Relaxed crystal structures

LuNbGe (P4/nmm), relaxed in r2SCAN+rVV10:
{"group": "P4/nmm", "origin": 2, "cell": {"a": 3.959, "c": 7.639}, "sites": [["Lu", "2c", 0.25, 0.25, 0.3539], ["Nb", "2a", 0.75, 0.25, 0], ["Ge", "2c", 0.25, 0.25, 0.7467]]}

Ti2Ge (I4/mmm), relaxed in r2SCAN+rVV10:
{"group": "I4/mmm", "cell": {"a": 3.681, "c": 14.297}, "sites": [["Ti", "4c", 0, 0.5, 0], ["Ti", "4e", 0, 0, 0.3222], ["Ge", "4e", 0, 0, 0.1389]]}

ScTaGe (I4/mmm), relaxed in r2SCAN+rVV10:
{"group": "I4/mmm", "cell": {"a": 3.889, "c": 14.861}, "sites": [["Ta", "4c", 0, 0.5, 0], ["Sc", "4e", 0, 0, 0.3254], ["Ge", "4e", 0, 0, 0.134]]}
